Relaxed structures: I41/amd ScVO4(100) on P42/mnm TiO2(110)

1 cell of ScVO4(100) on 2 of TiO2(110), with [001] along [001]; the film is strained by −3.3% and −4.2% in the plane and +2.8% along its normal. The learned potential PET-MAD placed the film on the substrate, for up to three pairs of terminations. DFT then relaxed up to 6 Å on each side of the interface, with the rest of the substrate held and the rest of the film rigid, and the same atoms of each slab alone.

The interface (96 O, 12 Sc, 24 Ti and 12 V atoms), relaxed in r2SCAN+rVV10:
144
Lattice="5.9148 0 0 0 6.4877 0 0 0 53.76" pbc="T T F"
O 0.01 6.484 7.133
O 2.968 6.484 7.133
Ti 1.497 0.003 8.195
Ti 4.454 0.003 8.195
O 1.484 2.026 8.261
O 4.441 2.026 8.261
O 1.485 4.46 8.267
O 4.442 4.46 8.267
Ti 0.004 3.245 8.588
Ti 2.961 3.245 8.588
O 0 0.003 9.671
O 2.958 0.003 9.671
O 0 3.242 10.386
O 2.957 3.242 10.386
Ti 0.012 6.487 11.523
Ti 2.969 6.487 11.523
O 1.478 1.298 11.632
O 4.436 1.298 11.632
O 1.478 5.187 11.632
O 4.435 5.187 11.632
Ti 1.478 3.243 11.744
Ti 4.436 3.243 11.744
O 0 3.244 12.92
O 2.957 3.244 12.92
O 0 0 13.624
O 2.957 0 13.624
Ti 1.479 0 14.894
Ti 4.436 0 14.894
O 1.479 1.974 14.894
O 4.436 1.974 14.894
Ti 0 3.244 14.894
Ti 2.957 3.244 14.894
O 1.479 4.514 14.894
O 4.436 4.514 14.894
O 0 0 16.163
O 2.957 0 16.163
O 0 3.244 16.868
O 2.957 3.244 16.868
Ti 0 0 18.137
Ti 2.957 0 18.137
O 1.479 1.27 18.137
O 4.436 1.27 18.137
Ti 1.479 3.244 18.137
Ti 4.436 3.244 18.137
O 1.479 5.218 18.137
O 4.436 5.218 18.137
O 0 3.244 19.407
O 2.957 3.244 19.407
O 0 0 20.111
O 2.957 0 20.111
Ti 4.462 6.448 21.33
O 1.478 1.962 21.375
O 4.437 1.963 21.375
Ti 0.039 3.203 21.402
Ti 2.997 3.221 21.427
O 1.471 4.523 21.373
O 4.434 4.524 21.373
Ti 1.526 6.445 21.367
O 5.908 0.009 22.642
O 2.95 6.482 22.673
O 2.949 3.245 23.327
O 5.909 3.236 23.334
Ti 0.012 6.482 24.506
O 1.462 5.233 24.639
Ti 2.972 6.485 24.615
O 1.484 1.257 24.651
O 4.414 1.253 24.663
Ti 1.518 3.241 24.677
Ti 4.498 3.239 24.673
O 4.435 5.239 24.664
O 2.978 3.267 25.845
O 0.008 3.243 25.863
O 5.901 0.033 26.59
O 2.86 6.424 26.813
V 1.28 0.116 27.656
O 1.467 1.878 27.782
O 1.369 4.548 27.783
O 4.603 2.051 27.896
Sc 2.971 3.282 27.933
O 4.598 4.534 28.01
Sc 4.433 0.085 28.133
V 5.908 3.361 28.055
O 0.408 0.007 29.182
O 0.255 3.191 29.662
O 3.779 0.025 30.082
O 2.948 3.234 30.122
Sc 5.689 -0.001 31.348
V 2.683 0 31.419
O 1.552 1.257 31.445
O 1.56 5.223 31.423
V 3.998 3.239 31.462
O 5.07 1.936 31.611
Sc 1.044 3.241 31.555
O 5.074 4.547 31.577
O 2.946 3.239 32.789
O 3.611 6.486 32.789
O 0.654 3.24 33.583
O 5.903 6.485 33.584
O 2.131 1.254 34.93
O 4.429 1.983 34.929
Sc 2.603 3.24 34.927
V 5.554 3.241 34.926
O 4.424 4.497 34.924
O 2.128 5.226 34.922
V 1.003 6.484 34.927
Sc 3.955 6.484 34.927
O 0.654 3.243 36.27
O 5.903 6.483 36.27
O 2.945 3.241 37.064
O 3.611 6.483 37.063
O 1.467 1.253 38.405
O 5.086 1.982 38.403
Sc 0.998 3.24 38.408
V 3.961 3.241 38.407
O 5.088 4.498 38.411
O 1.472 5.227 38.409
V 2.597 6.485 38.407
Sc 5.56 6.484 38.408
O 2.946 3.239 39.751
O 3.611 6.486 39.751
O 0.654 3.24 40.544
O 5.903 6.485 40.545
O 2.118 1.266 41.868
O 4.446 1.97 41.872
Sc 2.625 3.24 41.906
V 5.554 3.24 41.871
O 4.444 4.509 41.868
O 2.116 5.213 41.862
V 1.008 6.484 41.869
Sc 3.94 6.484 41.9
O 0.673 3.242 43.206
O 5.895 6.482 43.207
O 2.991 3.239 44.022
O 3.574 6.476 44.017
Sc 1.024 3.237 45.247
Sc 5.546 6.481 45.251
V 3.932 3.238 45.445
V 2.638 6.481 45.442
O 1.464 1.244 45.492
O 5.105 1.986 45.493
O 5.106 4.488 45.498
O 1.464 5.231 45.499
O 2.767 3.236 46.615
O 3.805 6.483 46.612

The strained slab of I41/amd ScVO4(100) alone (48 O, 12 Sc and 12 V atoms), relaxed in r2SCAN+rVV10:
72
Lattice="5.9148 0 0 0 6.4877 0 0 0 33.6" pbc="T T F"
O 0.831 3.236 6.847
O 5.703 6.479 6.847
O 2.13 1.243 7.991
O 4.402 1.985 7.989
V 5.581 3.236 8.018
O 4.402 4.487 7.989
O 2.13 5.228 7.991
V 0.951 6.479 8.019
Sc 2.578 3.236 8.212
Sc 3.955 6.48 8.213
O 0.593 3.236 9.447
O 0.022 6.48 9.446
O 2.91 3.238 10.264
O 3.62 6.481 10.264
O 1.472 1.266 11.597
O 5.056 1.965 11.598
Sc 0.963 3.237 11.555
V 3.948 3.238 11.596
O 5.056 4.51 11.6
O 1.473 5.209 11.599
V 2.581 6.481 11.595
Sc 5.566 6.481 11.554
O 2.931 3.236 12.922
O 3.597 6.484 12.922
O 0.639 3.237 13.716
O 5.888 6.482 13.716
O 2.116 1.251 15.063
O 4.415 1.98 15.061
Sc 2.588 3.237 15.06
V 5.539 3.239 15.059
O 4.41 4.494 15.057
O 2.113 5.223 15.055
V 0.988 6.482 15.059
Sc 3.94 6.481 15.06
O 0.639 3.24 16.403
O 5.888 6.48 16.403
O 2.931 3.239 17.197
O 3.597 6.481 17.196
O 1.452 1.25 18.538
O 5.071 1.98 18.536
Sc 0.983 3.237 18.54
V 3.946 3.238 18.54
O 5.073 4.495 18.544
O 1.457 5.224 18.542
V 2.582 6.483 18.54
Sc 5.545 6.481 18.54
O 2.931 3.236 19.884
O 3.597 6.484 19.884
O 0.639 3.237 20.677
O 5.888 6.482 20.678
O 2.103 1.264 22.001
O 4.431 1.968 22.004
Sc 2.611 3.237 22.039
V 5.54 3.237 22.004
O 4.429 4.507 22
O 2.101 5.21 21.994
V 0.994 6.481 22.002
Sc 3.925 6.481 22.033
O 0.658 3.239 23.339
O 5.88 6.479 23.34
O 2.977 3.237 24.155
O 3.559 6.474 24.15
Sc 1.009 3.235 25.38
Sc 5.531 6.478 25.384
O 1.449 1.242 25.624
O 5.09 1.983 25.626
V 3.917 3.235 25.578
O 5.092 4.485 25.63
O 1.449 5.228 25.631
V 2.623 6.478 25.575
O 2.752 3.233 26.748
O 3.79 6.481 26.744
